Relaxed surfaces of Zr3B4Tl2 (P-3m1)

Miller indices refer to the conventional cell with roughly a = 3.2 Å, c = 15.1 Å. A slab's termination, or an adsorbate's site, needn't be the most stable one. Unless it was free, the lattice is the bulk crystal's, which may come from another functional.

A (0001) slab (4 B, 2 Tl and 3 Zr atoms), relaxed in r2SCAN:
9
Lattice="3.2297 0 0 -1.6148 2.797 0 0 0 27.0892" pbc="T T F"
Tl 1.615 0.932 7.494
Zr 0 0 10.107
B 1.615 0.932 11.78
B 0 1.865 11.777
Zr 0 0 13.545
B 1.615 0.932 15.313
B 0 1.865 15.31
Zr 0 0 16.983
Tl 0 1.865 19.596
